Relaxed surfaces of Cs24As2Sn7Te23 (P1)

Miller indices refer to the conventional cell with roughly a = 17.5 Å, b = 14.4 Å, c = 10.2 Å, alpha = 88.9°, beta = 98.1°, gamma = 91.0°. A slab's termination, or an adsorbate's site, needn't be the most stable one. Unless it was free, the lattice is the bulk crystal's, which may come from another functional.

A (010) slab (2 As, 24 Cs, 7 Sn and 23 Te atoms), relaxed in r2SCAN with the first 17 atoms held:
56
Lattice="10.4441 0 0 2.4748 17.6183 0 0 0 30.3475" pbc="T T F"
Cs 8.276 7.422 12.481
Te 1.593 3.249 12.83
Te 6.99 16.59 13.165
Cs 4.563 9.174 13.786
Cs 8.114 0.253 13.92
Te 7.642 11.244 14.217
Te 1.419 7.227 14.345
Cs 4.602 13.973 14.882
Cs 4.549 4.337 15.062
Cs 9.41 4.462 15.629
Cs 9.772 14.066 15.583
Te 6.589 7.171 16.305
Te 2.386 11.211 16.289
Cs 3.245 0.426 16.446
Cs 9.69 9.209 16.876
Te 12.589 16.565 16.933
Te 6.843 1.848 17.055
Cs 9.866 12.968 8.23
Cs 9.3 4.967 8.399
Te 7.326 15.729 8.762
Te 0.818 1.877 8.905
Cs 7.941 0.064 9.304
Cs 4.452 9.012 9.268
Te 8.026 10.287 9.888
Te 11.365 7.508 9.974
Cs 4.342 2.023 10.543
Cs 4.01 15.976 10.663
As 10.321 1.955 11.346
Sn 7.991 14.797 11.3
Te 4.176 12.219 11.355
Te 8.078 3.362 11.478
Te 4.87 5.838 11.455
Te 10.776 14.636 11.562
Sn 6.928 12.096 11.669
Sn 2.149 6.054 11.962
Cs 11.133 10.744 12.485
Cs 5.919 10.756 18.115
Cs 3.092 7.54 18.178
Te 5.917 14.717 18.63
Te 3.123 3.672 18.748
Sn 1.813 12.28 18.818
Sn 3.137 14.919 18.935
Sn 5.944 3.605 19.045
Sn 7.14 6.389 19.006
Te 9.911 5.963 19.097
Te 9.509 12.521 19.085
Cs 9.858 2.121 19.618
Cs 9.661 16.415 19.614
As 6.139 8.036 20.607
Te 2.847 10.516 20.655
Cs 3.336 0.441 20.803
Cs 9.608 9.158 21.263
Te 2.615 16.083 21.39
Te 6.497 2.333 21.475
Cs 4.317 5.406 22.119
Cs 4.994 13.175 22.059

A (010) slab (2 As, 24 Cs, 7 Sn and 23 Te atoms), relaxed in r2SCAN with the first 18 atoms held:
56
Lattice="10.4441 0 0 2.4748 17.6183 0 0 0 30.4844" pbc="T T F"
Te 2.869 10.703 13.347
As 6.163 7.86 13.371
Cs 3.31 0.441 13.521
Cs 9.696 9.147 13.914
Te 2.638 15.998 13.989
Te 6.457 2.465 14.074
Cs 5.812 13.019 14.687
Cs 3.646 5.382 14.764
Cs 8.611 5.373 15.422
Cs 10.913 13.18 15.423
Te 7.823 15.966 16.043
Te 1.154 2.605 16.125
Cs 4.771 9.227 16.31
Cs 8.473 0.342 16.413
Te 8.355 10.706 17.079
Te 1.166 7.465 17.157
Cs 4.877 2.24 17.743
Cs 4.313 16.376 17.751
Cs 10.498 14.023 8.201
Cs 8.812 4.48 8.294
Te 6.517 7.314 8.937
Te 2.447 11.156 8.905
Cs 3.255 0.495 9.107
Cs 9.713 9.203 9.605
Te 12.606 16.711 9.642
Te 6.794 1.742 9.705
Cs 5.838 10.753 10.794
Cs 3.195 7.521 10.856
Te 5.987 14.754 11.239
Sn 1.902 12.329 11.343
Te 3.042 3.647 11.384
Sn 5.849 3.632 11.524
Sn 7.064 6.409 11.546
Sn 3.235 14.946 11.455
Te 9.874 5.934 11.661
Te 9.572 12.564 11.667
Cs 9.896 2.079 12.162
Cs 9.553 16.456 12.186
As 10.753 2.36 18.557
Sn 8.506 15.154 18.612
Te 5.246 6.117 18.722
Te 4.67 12.636 18.832
Te 8.418 3.544 18.886
Te 11.259 14.921 18.924
Sn 7.455 12.446 19.008
Sn 2.533 6.416 19.275
Cs 11.5 11 19.431
Cs 8.939 7.524 19.772
Te 1.83 3.766 20.179
Te 7.47 17.074 20.429
Cs 5.212 9.387 20.795
Cs 8.653 0.298 21.014
Cs 5.362 3.59 21.48
Te 8.251 11.476 21.486
Te 1.982 7.72 21.609
Cs 5.8 14.197 22.131

A (-111) slab (4 As, 48 Cs, 14 Sn and 46 Te atoms), relaxed in r2SCAN with the first 56 atoms held:
112
Lattice="17.7498 0 0 -4.811 18.7288 0 0 0 32.5937" pbc="T T F"
Te -1.422 10.868 12.489
Cs 1.691 8.315 12.587
Cs 8.307 17.461 12.684
Te 9.303 0.011 12.824
Te 1.817 1.011 12.763
Te 8.259 10.317 12.949
Sn 5.725 6.514 13.024
Sn 14.692 6.628 13.232
Cs 5.732 1.556 13.389
Sn 12.419 15.725 13.356
Cs 12.506 11.194 13.517
Sn 3.564 16.14 13.725
Te 7.852 4.906 13.766
As -3.315 14.457 14.058
Cs 16.03 1.953 14.32
Te -0.672 5.98 14.504
Cs 4.737 11.389 14.462
Cs 2.567 4.058 14.811
Te 5.906 15.287 14.881
Cs 11.299 3.883 15.015
Cs -0.082 13.41 15.003
Te 12.867 7.514 15.129
Cs 9.256 13.358 15.221
Te 4.468 7.51 15.289
Te 10.922 16.965 15.405
Te 1.581 16.927 15.475
Cs -3.053 17.906 16.162
Cs 8.226 8.56 16.308
Cs -1.945 9.807 16.286
Cs 9.487 0.293 16.67
Te 13.278 1.28 17.207
Te 1.943 10.684 17.217
Te 4.659 1.438 17.28
Cs 14.945 4.833 17.419
Cs 6.458 4.873 17.401
Te 11.255 10.668 17.459
Cs 12.903 14.356 17.533
Cs 3.698 14.226 17.705
Te 0.598 2.754 17.876
Cs 1.485 6.892 17.912
Te 7.028 12.239 18.048
As 3.104 3.243 18.337
Cs 8.182 16.275 18.372
Te 9.787 3.688 18.623
Te -1.453 13.191 18.704
Cs 11.691 7.106 19.067
Sn 9.401 11.572 19.324
Cs 0.49 16.63 19.284
Sn 11.933 2.131 19.538
Sn 0.686 11.658 19.489
Te -1.916 7.898 19.591
Te 4.593 17.203 19.898
Cs 4.66 9.975 19.995
Cs 15.862 0.563 20.066
Te 7.785 7.295 20.077
Te -3.287 17.153 20.131
Cs 3.826 7.435 8.522
Cs 10.646 16.488 8.493
Te 7.75 7.699 9.149
Te -3.391 16.885 9.22
Te 5.975 17.373 9.188
Cs 3.2 1.429 9.31
Cs 12.552 2.067 9.343
Te -0.378 7.8 9.396
Cs 9.749 10.972 9.543
Te 6.715 0.086 9.619
Cs 0.981 11.494 9.708
Te 13.068 9.46 9.912
Cs 7.534 3.92 10.062
As 9.21 0.42 10.204
Cs 14.105 13.259 10.485
Te 15.756 0.776 10.569
Te 4.467 10.382 10.704
Cs -0.331 4.244 10.982
Sn 15.378 8.627 11.15
Cs 6.281 13.849 11.165
Te 4.025 4.954 11.41
Sn 6.581 8.74 11.415
Sn 13.048 17.89 11.486
Te 10.51 14.306 11.635
Cs 10.681 7.125 11.863
Cs -0.678 16.468 12.04
Te 13.651 4.351 12.051
Te 2.586 14.224 12.064
Te 10.486 13.798 20.503
Cs 7.127 1.582 20.731
Cs 13.454 11.142 20.717
Te 3.392 2.897 20.933
Te 13.651 3.929 20.977
Sn -0.163 9.432 21.09
Te 2.319 13.248 21.122
Cs -0.112 4.435 21.415
Sn 8.732 9.571 21.396
Sn 6.515 18.668 21.399
Te 1.955 7.744 21.744
Cs 6.816 14.074 21.654
Sn 2.364 0.325 21.92
As 8.525 17.351 22.018
Cs 10.096 4.995 22.24
Cs -1.285 14.385 22.357
Te 11.06 8.766 22.633
Cs 5.423 6.786 22.919
Cs 11.713 16.3 22.94
Cs 14.389 7.289 23.063
Te -0.154 18.085 23.068
Te 6.758 10.396 23.171
Te 9.933 1.339 23.399
Te -1.301 10.493 23.359
Cs 3.313 16.785 23.414
Te 0.261 1.124 23.48
Cs 2.553 10.743 23.974
Cs 13.731 1.522 24.09

A (11-1) slab (4 As, 48 Cs, 14 Sn and 46 Te atoms), relaxed in r2SCAN with the first 53 atoms held:
112
Lattice="18.2046 0 0 4.4531 18.8171 0 0 0 32.0924" pbc="T T F"
Cs 8.697 0.346 12.626
Te 1.454 2.359 12.567
Cs 19.683 10.023 12.569
Te 12.962 11.855 12.646
Sn 15.584 8.113 13.038
Sn 17.878 17.206 13.032
Sn 6.23 8.083 13.061
Sn 9.243 17.503 13.071
Cs 15.485 3.143 13.359
Cs 8.754 12.591 13.411
Te 6.823 16.414 13.648
Te 13.424 6.631 13.923
Cs 16.594 12.979 14.051
Cs 4.964 3.447 14.331
Te 3.814 7.563 14.32
Te 15.41 16.839 14.423
Cs 9.834 5.41 14.562
Cs 21.311 14.908 14.61
Cs 18.814 5.498 14.922
Te 8.156 8.941 14.867
Te 19.612 18.413 14.907
Cs 12.213 14.862 15.002
Te 16.963 9.136 15.222
Te 10.408 18.518 15.356
Cs 12.048 1.495 16.005
Cs 13.196 10.152 16.046
Cs 5.109 11.173 16.046
Cs 1.89 0.711 16.155
Te 8.038 2.876 16.886
Te 19.524 12.081 16.878
Te 16.942 2.831 17.119
Cs 6.004 6.5 17.141
Cs 17.748 15.69 17.127
Te 10.07 12.293 17.163
Cs 15.185 6.343 17.39
Cs 8.318 15.937 17.437
Te 2.96 4.38 17.666
Te 14.427 13.704 17.779
Cs 13.346 17.807 17.936
Cs 19.952 8.323 17.954
Te 4.829 14.576 18.181
As 9.052 4.83 18.282
Cs 9.32 8.812 18.713
Cs 21.138 18.065 18.694
Sn 11.995 13.128 18.976
Sn 18.851 3.57 19.062
Te 11.343 3.91 19.148
Sn 20.87 13.136 19.07
Te 5.295 9.409 19.446
Cs 5.373 1.998 19.515
Te 16.976 18.649 19.516
Cs 16.839 11.393 19.571
As 6.762 18.174 19.677
Cs 17.264 8.737 8.409
Cs 18.427 17.083 8.471
Te 6.139 18.792 9.008
Te 13.43 9.014 9.081
Cs 17.937 3.287 9.215
Cs 11.416 12.322 9.24
Te 3.645 9.32 9.38
Te 15.162 18.619 9.351
Cs 8.779 3.088 9.643
Te 14.842 1.597 9.838
Te 8.033 10.978 9.823
Cs 20.436 12.886 9.768
Cs 7.17 14.961 10.159
Cs 13.635 5.299 10.285
As 2.813 1.831 10.382
Te 16.793 11.769 10.417
Cs 3.365 5.797 10.912
Sn 5.695 10.157 11.044
Cs 14.872 15.122 10.982
Te 5.103 0.896 11.248
Sn 14.677 10.188 11.25
Sn 12.589 0.65 11.252
Te 17.256 6.459 11.479
Cs 10.429 8.537 11.667
As 18.778 15.294 11.705
Te 10.738 15.644 11.661
Cs 21.871 18.061 11.798
Te 7.144 5.745 11.858
Te 11.489 2.954 12.396
Te 4.837 12.424 12.407
Te 13.346 8.719 19.665
Te 11.001 15.409 20.164
Cs 14.907 3.074 20.367
Te 7.659 5.348 20.411
Te 17.791 5.835 20.369
Cs 7.838 12.838 20.425
Te 19.203 14.786 20.608
Sn 3.563 11.064 20.85
Sn 1.442 1.336 20.895
Sn 10.99 1.653 20.965
Sn 12.511 11.047 20.983
Cs 3.505 6.116 21.084
Cs 14.66 15.593 21.276
Te 8.574 0.527 21.399
Te 19.662 9.457 21.681
Cs 4.689 15.994 21.774
Cs 11.086 6.323 22.1
Te 10.174 10.28 22.247
Te 17.232 0.8 22.309
Cs 15.931 8.447 22.376
Cs 9.393 18.065 22.381
Te 3.169 2.644 22.682
Te 14.523 11.924 22.666
Cs 6.81 8.993 22.875
Cs 18.426 18.081 22.912
Te 4.819 12.232 23.013
Te 12.277 2.647 23.161
Cs 19.239 12.538 23.689
Cs 18.18 3.981 23.79

A (100) slab (4 As, 48 Cs, 14 Sn and 46 Te atoms), relaxed in r2SCAN with the first 56 atoms held:
112
Lattice="0.3914 14.6287 0 -20.8881 0 0 0 0 34.1151" pbc="T T F"
Cs -15.317 7.219 13.184
Cs -4.872 7.219 13.184
Cs -20.418 6.48 13.33
Cs -9.974 6.48 13.33
Te -16.69 3.521 13.741
Te -6.246 3.521 13.741
Te -11.208 10.349 13.839
Te -0.764 10.349 13.839
Sn -13.941 3.16 13.957
Sn -3.497 3.16 13.957
Sn -18.906 10.711 13.983
Sn -8.462 10.711 13.983
Te -18.196 13.211 14.943
Te -7.751 13.211 14.943
Te -13.399 0.653 15.018
Te -2.955 0.653 15.018
Cs -14.728 11.32 15.438
Cs -4.284 11.32 15.438
Cs -20.307 2.554 15.576
Cs -9.862 2.554 15.576
Te -12.916 5.093 15.618
Te -2.472 5.093 15.618
Te -17.874 8.825 15.691
Te -7.43 8.825 15.691
Cs -16.539 1.199 17.032
Cs -6.095 1.199 17.032
Cs -10.831 12.737 17.004
Cs -0.387 12.737 17.004
Cs -16.533 5.629 17.185
Cs -6.089 5.629 17.185
Cs -11.014 8.026 17.154
Cs -0.57 8.026 17.154
As -20.066 5.059 18.46
As -9.622 5.059 18.46
Cs -12.671 2.554 18.704
Cs -2.227 2.554 18.704
Cs -17.562 11.397 18.729
Cs -7.118 11.397 18.729
Te -14.619 8.836 18.933
Te -4.175 8.836 18.933
Te -13.974 13.257 18.961
Te -3.53 13.257 18.961
Te -19.64 0.587 19.058
Te -9.196 0.587 19.058
Sn -19.114 3.268 19.891
Sn -8.67 3.268 19.891
Sn -13.305 10.874 20.156
Sn -2.861 10.874 20.156
Te -10.605 10.325 20.302
Te -0.161 10.325 20.302
Te -16.33 3.364 20.362
Te -5.886 3.364 20.362
Cs -12.139 6.401 20.966
Cs -1.695 6.401 20.966
Cs -17.618 7.059 20.989
Cs -7.174 7.059 20.989
Cs -10.55 1.04 8.436
Cs -20.775 0.909 8.492
Cs -4.881 8.316 8.489
Cs -15.366 8.667 8.497
Cs -4.983 13.186 8.471
Te -8.445 12.322 9.494
Te -3.441 1.45 9.592
Te -13.916 1.546 9.65
Te -18.93 12.222 9.553
Cs -6.425 4.212 10.117
Cs -16.748 4.259 10.083
Te -2.77 5.895 10.215
Te -13.168 5.999 10.236
Cs -0.789 9.43 10.18
Cs -11.351 9.5 10.179
Te -7.9 7.878 10.383
Te -18.289 7.837 10.454
Sn -12.731 3.449 11.292
Sn -2.276 3.381 11.297
Sn -17.756 10.44 11.335
Sn -7.332 10.459 11.282
Te -4.543 10.812 11.304
Te -20.433 2.957 11.543
Te -9.982 2.975 11.53
Te -15.007 10.802 11.507
Cs -16.088 14.523 12.014
Cs -10.884 13.92 12.259
Cs -0.313 13.879 12.331
Cs -5.492 14.62 12.353
Cs -16.376 14.498 21.644
Cs -5.953 14.389 21.887
Cs -0.374 13.9 22.053
Cs -10.658 13.887 22.161
Te -12.595 2.828 22.605
Te -2.106 2.835 22.602
Sn -20.216 3.217 22.604
Sn -9.797 3.234 22.598
Te -7.386 10.523 22.555
Te -17.854 10.481 22.727
Te -3.385 11.546 22.883
Te -13.869 11.567 22.921
Te -14.7 7.604 23.715
Te -4.326 7.634 23.677
Te -9.408 5.75 23.795
Te -19.775 5.683 23.861
Cs -0.596 9.097 23.957
Cs -10.802 9.234 23.991
As -5.277 10.02 24.002
Cs -16.24 4.09 24.057
Cs -5.89 4.129 24.075
As -15.645 9.945 24.069
Te -8.715 1.423 24.433
Te -19.121 1.325 24.461
Cs -17.094 12.85 25.504
Cs -0.907 3.498 26.062
Cs -11.289 3.551 26.066

A (111) slab (4 As, 48 Cs, 14 Sn and 46 Te atoms), relaxed in r2SCAN with the first 43 atoms held:
112
Lattice="17.7498 0 0 7.019 20.689 0 0 0 30.7816" pbc="T T F"
Cs 8.71 19.126 12.431
Te 16.806 11.522 12.567
Te 4.462 1.2 12.725
Cs 13.477 13.216 12.734
Cs 21.964 13.177 12.713
Cs 9.613 2.626 12.914
Cs 1.069 2.842 12.909
Te 10.407 9.256 13.408
Te 19.886 16.638 13.386
Te 11.487 16.511 13.483
Te 7.496 6.053 13.639
Te 16.837 6.132 13.626
Te 20.671 9.926 14.153
Te 15.278 20.089 14.223
Te 16.328 0.103 14.367
Cs 8.504 14.073 14.632
Cs 2.862 6.125 14.833
Cs 14.097 3.38 14.933
Cs 15.245 16.367 14.939
Cs 6.836 9.776 14.969
Cs 19.525 20.191 15.263
Cs 18.71 13.302 15.518
Cs 6.405 2.887 15.779
Cs 17.134 9.295 15.859
Cs 22.824 17.16 15.9
Cs 10.591 6.422 16.023
Cs 11.756 19.573 16.003
Te 14.804 12.629 16.295
Te 5.103 13.385 16.464
Te 10.508 2.763 16.609
Te 2.628 2.55 16.715
Te 14.382 6.616 17.13
Te 8.962 16.978 17.167
Te 5.763 6.658 17.298
Te 18.274 16.778 17.305
Cs 12.403 9.952 17.802
Cs 3.671 10.221 17.812
Te 8.956 11.566 17.825
Cs 6.937 20.407 17.922
Cs 16.275 20.204 18.017
As 14.435 1.11 18.153
Cs 16.966 3.932 18.348
Cs 11.679 14.362 18.341
Cs 6.799 18.068 8.39
Cs 16.623 10.983 8.762
Cs 12.326 7.79 8.871
Cs 5.212 13.657 8.855
Te 20.841 16.934 8.917
Cs 3.428 1.184 9.083
Cs 10.655 3.259 9.086
Te 10.809 18.135 9.225
Te 8.634 6.883 9.389
Te 16.179 7.419 9.393
Te 20.269 11.268 9.82
Te 7.787 0.961 9.863
Te 17.223 0.638 10.018
Te 11.578 11.286 9.954
Cs 9.906 14.744 10.343
Cs 15.464 3.98 10.598
Cs 18.248 14.568 10.588
Te 14.818 16.08 10.616
Cs 5.813 4.286 10.701
Cs 4.981 8.433 10.827
Cs 17.553 18.899 10.804
As 2.568 5.545 10.891
Sn 12.684 17.686 11.236
Sn 18.274 6.907 11.274
Te 7.571 11.575 11.405
Sn 21.739 17.49 11.465
Te 12.987 1.17 11.62
Te 6.412 16.114 11.744
Sn 22.344 20.36 11.823
Sn 18.952 9.81 11.902
Sn 9.517 6.879 11.957
As 10.079 11.487 12.042
Sn 13.623 20.314 11.991
Te 11.897 5.483 12.051
Cs 14.248 8.586 12.578
Sn 6.828 13.168 18.636
Sn 12.435 2.495 18.705
Sn 15.761 13.112 18.857
Te 19.497 7.1 18.96
Te 14.011 17.36 18.99
Te 18.107 11.623 19.097
Sn 16.416 15.966 19.234
Te 5.818 0.858 19.34
Sn 3.53 2.4 19.289
Sn 13.106 5.366 19.363
Sn 7.773 15.805 19.409
As 4.304 6.922 19.463
Cs 8.496 4.04 19.75
Cs 7.62 8.607 19.9
Cs 20.633 14.63 19.873
Te 10.988 7.109 19.988
Te 23.404 17.402 20.068
Cs 19.977 18.93 20.057
Cs 15.643 8.72 20.162
Cs 10.278 18.88 20.383
Te 13.892 12.112 20.684
Te 4.586 4.672 20.757
Te 5.674 11.833 20.8
Te 1.51 1.543 20.957
Te 11.023 1.488 20.97
Te 15.016 5.298 21.451
Te 9.608 15.389 21.464
Cs 20.285 9.922 21.623
Cs 9.861 11.706 21.569
Cs 14.878 1.593 21.793
Te 17.37 16.44 21.772
Cs 15.322 19.781 21.896
Cs 18.737 5.008 22.144
Cs 13.619 15.41 22.301

A (011) slab (4 As, 48 Cs, 14 Sn and 46 Te atoms), relaxed in r2SCAN with the first 54 atoms held:
112
Lattice="17.7498 0 0 1.104 17.757 0 0 0 32.909" pbc="T T F"
Sn 14.692 1.679 12.561
Cs 10.591 12.23 12.733
Cs 1.691 3.475 12.757
Cs 3.671 16.429 12.795
Cs 12.403 16.18 12.897
Cs 14.097 9.009 12.996
Te 17.078 0.523 13.398
Te 14.382 12.864 13.662
Te 16.328 5.791 13.833
Te 5.763 12.971 13.798
Te 8.259 5.091 13.992
Cs 6.405 8.91 13.97
Te 12.867 1.602 14.654
Te 4.468 1.527 14.795
Te 10.508 9.139 14.777
Cs 12.506 5.613 14.897
Te 1.702 13.871 14.928
Te 2.628 8.989 14.962
Cs 16.049 15.929 15.47
Cs 7.562 15.973 15.472
As 4.208 14.095 15.562
Cs 4.737 5.356 15.827
Cs 16.966 10.922 15.879
Te 10.891 14.362 16.019
Sn 13.037 12.558 16.124
Cs 8.226 1.996 16.18
Cs 15.805 3.116 16.729
Sn 12.419 9.719 16.819
Cs 2.589 17.537 16.847
As 14.435 8.27 16.866
Cs 8.307 11.571 17.012
Cs 17.668 6.908 17.23
Sn 3.564 9.92 17.336
Cs 9.256 6.762 17.4
Te 4.492 12.645 17.72
Te 1.943 3.473 17.958
Te 5.906 8.634 17.977
Cs 12.795 17.201 17.973
Te 14.756 13.563 18.122
Te 11.255 3.348 18.166
Te 16.937 17.667 18.8
Cs 0.921 13.762 18.928
Te 8.889 16.909 18.958
Te 10.922 9.889 19.208
Te 1.581 9.823 19.253
Te 7.028 4.477 19.406
Cs 12.903 6.596 19.913
Cs 11.219 13.692 19.937
Cs 3.698 6.402 20.007
Cs 4.66 1.575 20.107
Sn 9.401 3.302 20.237
Cs 14.696 10.381 20.311
Sn 0.686 3.303 20.424
Te 16.297 5.025 20.424
As 2.031 9.036 8.158
Cs 15.481 7.944 8.524
Cs 3.538 4.382 8.734
Cs 5.603 8.36 8.746
Cs 7.668 0.428 8.76
Sn 1.166 11.167 8.919
Sn 9.65 11.637 8.911
Te 2.236 13.717 9.118
Cs 17.42 0.646 9.411
Te 7.62 4.533 9.362
Cs 13.797 13.382 9.4
Te 10.095 14.379 9.44
Te 11.951 10.18 9.531
Te 17.303 4.451 9.647
Cs 6.277 14.281 9.983
Te 4.064 0.899 10.202
Te 13.775 0.074 10.479
Te 16.74 11.069 10.644
Te 7.598 10.821 10.738
Te 13.144 5.791 10.833
Cs 9.75 7.502 11.131
Cs 10.72 2.85 11.472
Cs 0.921 7.694 11.487
Sn 15.359 4.4 11.648
Cs 17.25 14.713 11.677
Sn 6.55 4.44 11.896
Te 4.414 6.216 11.957
Cs 2.887 11.451 12.198
Sn 5.708 1.718 12.333
Te 7.947 0.123 12.459
Te 3.054 16.501 20.74
Sn 17.594 0.571 20.846
Sn 8.742 0.581 21.133
Cs 8.069 8.028 21.132
Cs 4.497 11.312 21.215
Cs 13.433 2.237 21.357
Cs 6.593 15.009 21.407
Cs 15.429 15.254 21.696
Te 12.127 17.025 21.935
Te 8.491 11.675 22.235
Te 10.368 4.868 22.315
Te 17.413 11.926 22.402
Te 2.373 3.975 22.569
Cs 1.233 8.548 23.069
Te 6.855 0.514 23.181
Te 13.372 12.47 23.333
Te 16.534 0.484 23.394
Cs 6.639 4.481 23.393
Cs 11.37 9.37 23.539
Te 5.313 8.628 23.645
Te 15.128 8.606 23.615
Cs 2.919 0.488 24.021
Cs 16.612 4.503 24.094
As 15.515 11.18 24.127
Cs 1.555 14.613 24.139
Cs 10.054 14.795 24.269
Sn 6.71 11.034 24.395
Te 5.03 13.288 24.457

A (011) slab (4 As, 48 Cs, 14 Sn and 46 Te atoms), relaxed in r2SCAN with the first 54 atoms held:
112
Lattice="17.7498 0 0 1.104 17.757 0 0 0 32.909" pbc="T T F"
Sn 14.692 1.679 12.561
Cs 10.591 12.23 12.733
Cs 1.691 3.475 12.757
Cs 3.671 16.429 12.795
Cs 12.403 16.18 12.897
Cs 14.097 9.009 12.996
Te 17.078 0.523 13.398
Te 14.382 12.864 13.662
Te 16.328 5.791 13.833
Te 5.763 12.971 13.798
Te 8.259 5.091 13.992
Cs 6.405 8.91 13.97
Te 12.867 1.602 14.654
Te 4.468 1.527 14.795
Te 10.508 9.139 14.777
Cs 12.506 5.613 14.897
Te 1.702 13.871 14.928
Te 2.628 8.989 14.962
Cs 16.049 15.929 15.47
Cs 7.562 15.973 15.472
As 4.208 14.095 15.562
Cs 4.737 5.356 15.827
Cs 16.966 10.922 15.879
Te 10.891 14.362 16.019
Sn 13.037 12.558 16.124
Cs 8.226 1.996 16.18
Cs 15.805 3.116 16.729
Sn 12.419 9.719 16.819
Cs 2.589 17.537 16.847
As 14.435 8.27 16.866
Cs 8.307 11.571 17.012
Cs 17.668 6.908 17.23
Sn 3.564 9.92 17.336
Cs 9.256 6.762 17.4
Te 4.492 12.645 17.72
Te 1.943 3.473 17.958
Te 5.906 8.634 17.977
Cs 12.795 17.201 17.973
Te 14.756 13.563 18.122
Te 11.255 3.348 18.166
Te 16.937 17.667 18.8
Cs 0.921 13.762 18.928
Te 8.889 16.909 18.958
Te 10.922 9.889 19.208
Te 1.581 9.823 19.253
Te 7.028 4.477 19.406
Cs 12.903 6.596 19.913
Cs 11.219 13.692 19.937
Cs 3.698 6.402 20.007
Cs 4.66 1.575 20.107
Sn 9.401 3.302 20.237
Cs 14.696 10.381 20.311
Sn 0.686 3.303 20.424
Te 16.297 5.025 20.424
As 2.178 9.169 8.203
Cs 15.268 7.96 8.537
Cs 3.565 4.364 8.731
Cs 7.678 0.392 8.767
Cs 5.702 8.319 8.763
Sn 1.189 11.263 8.918
Sn 9.628 11.632 8.889
Te 2.226 13.817 9.151
Cs 17.425 0.642 9.415
Te 7.627 4.53 9.364
Cs 13.772 13.399 9.374
Te 10.089 14.379 9.449
Te 11.948 10.19 9.546
Te 17.28 4.467 9.634
Cs 6.28 14.273 9.981
Te 4.069 0.894 10.203
Te 13.775 0.078 10.478
Te 16.729 11.077 10.581
Te 7.596 10.827 10.768
Te 13.115 5.77 10.868
Cs 9.751 7.516 11.146
Cs 0.91 7.701 11.436
Cs 10.704 2.834 11.478
Sn 15.355 4.399 11.651
Cs 17.225 14.714 11.692
Sn 6.549 4.44 11.896
Te 4.41 6.214 11.955
Cs 2.912 11.439 12.185
Sn 5.71 1.717 12.335
Te 7.947 0.122 12.468
Te 3.051 16.501 20.742
Sn 17.593 0.572 20.848
Sn 8.743 0.581 21.133
Cs 8.062 8.043 21.135
Cs 4.479 11.334 21.23
Cs 13.429 2.238 21.36
Cs 6.589 15.016 21.409
Cs 15.433 15.258 21.696
Te 12.126 17.023 21.937
Te 8.478 11.694 22.242
Te 10.367 4.871 22.314
Te 17.417 11.927 22.397
Te 2.374 3.97 22.569
Cs 1.227 8.544 23.064
Te 6.855 0.52 23.18
Te 13.375 12.478 23.332
Te 16.533 0.484 23.395
Cs 6.638 4.487 23.392
Cs 11.366 9.383 23.536
Te 5.304 8.643 23.648
Te 15.125 8.61 23.617
Cs 2.925 0.48 24.024
Cs 16.614 4.498 24.094
As 15.517 11.185 24.122
Cs 1.55 14.612 24.15
Cs 10.04 14.803 24.276
Sn 6.706 11.047 24.405
Te 5.033 13.311 24.472

A (210) slab (4 As, 48 Cs, 14 Sn and 46 Te atoms), relaxed in r2SCAN with the first 47 atoms held:
112
Lattice="10.4441 0 0 3.2576 34.4606 0 0 0 30.4693" pbc="T T F"
Cs 3.31 17.552 12.557
Te 8.467 23.822 12.626
Cs 3.505 31.642 12.586
Sn 4.457 6.606 12.698
Cs 2.127 10.271 12.836
Cs 6.83 0.601 12.852
Cs 7.297 10.916 13.129
Te 5.489 4.112 13.202
Cs 7.066 15.571 13.215
Cs 4.877 22.087 13.262
Te 12.428 24.747 13.377
As 10.674 22.819 13.586
Cs 4.94 27.217 13.633
As 6.554 33.92 13.658
Cs 9.801 27.764 13.827
Sn 7.507 31.649 13.972
Cs 1.905 2.677 14.052
Te 3.462 13.789 14.158
Sn 11.154 14.162 14.161
Cs 8.473 19.954 14.17
Cs 8.635 6.386 14.26
Te 10.29 31.492 14.425
Te 10.607 16.86 14.554
Te 5.167 8.264 14.802
Te 5.348 18.586 15.667
Te 10.355 10.005 15.925
Te 8.744 2.464 15.994
Te 3.486 29.931 16.116
Cs 12.283 20.252 16.222
Cs 2.088 6.803 16.331
Sn 9.813 12.703 16.294
Te 7.064 13.123 16.293
Sn 6.293 30.182 16.274
Cs 8.505 24.089 16.496
Cs 4.038 33.793 16.497
Te 7.235 27.593 16.8
Cs 9.003 34.346 16.853
Cs 5.801 4.77 17.128
Te 4.907 22.771 17.185
Cs 3.448 11.354 17.375
Cs 3.337 15.877 17.452
Cs 8.438 16.587 17.704
Cs 3.636 26.324 17.685
Sn 5.986 20.289 17.762
Te 2.314 3.044 17.932
Cs 7.215 9.446 17.934
Cs 10.322 29.844 17.942
Te 4.944 6.046 8.231
Te 11.519 24.295 8.636
Te 13.333 31.996 8.609
Cs 4.666 28.687 8.687
Sn 9.181 0.163 8.84
Sn 5.556 17.582 8.764
Cs 1.637 7.83 8.898
Cs 7.834 11.569 8.875
Te 2.717 17.552 8.883
Cs 3.61 21.324 9.017
Te 6.387 0.403 9.138
Te 6.562 15.043 9.462
Cs 8.873 21.705 9.539
Cs 7.9 4.091 9.863
Te 4.504 10.241 9.916
Cs 8.795 26.575 9.931
Cs 3.098 13.838 9.952
Cs 6.187 33.342 10.025
Cs 3.351 3.187 10.087
Sn 5.618 7.729 10.272
Cs 9.711 17.024 10.382
Te 5.193 24.976 10.371
Cs 10.159 31.277 10.396
Sn 2.492 25.471 10.611
Te 8.358 7.978 10.653
Te 12.303 28.136 10.934
Te 6.419 19.21 11.021
Te 10.406 1.206 11.15
Te 10.064 13.321 11.763
Te 6.965 29.796 11.801
Te 11.605 20.896 12.097
Te 1.705 6.311 12.437
Sn 10.038 3.558 18.105
Te 8.727 20.56 18.105
Te 9.447 6.231 18.449
Te 6.853 31.656 18.677
Te 10.849 13.514 18.76
Te 10.567 25.668 19.266
Te 11.882 33.523 19.442
Te 4.131 7.714 19.641
Te 2.078 18.846 19.864
Cs 11.148 9.879 20.068
Cs 3.652 30.041 20.108
Te 5.512 1.96 20.173
Sn 4.816 19.192 20.201
Cs 1.932 0.196 20.446
Cs 7.061 23.71 20.406
Cs 7.284 13.219 20.483
Te 5.968 16.684 20.579
Cs 2.532 22.824 20.587
Cs 7.675 27.931 20.578
Te 9.536 2.783 20.858
As 7.724 0.884 21.058
Cs 2.003 5.117 21.089
As 3.705 11.918 21.062
Sn 4.997 9.89 21.169
Te 4.197 26.46 21.302
Cs 6.994 5.701 21.374
Cs 2.634 15.366 21.634
Cs 8.802 19.121 21.641
Sn 11.787 26.556 21.735
Te 7.609 9.486 21.838
Cs 9.138 32.33 21.757
Te 10.964 29.274 21.868
Te 5.463 20.842 22.274
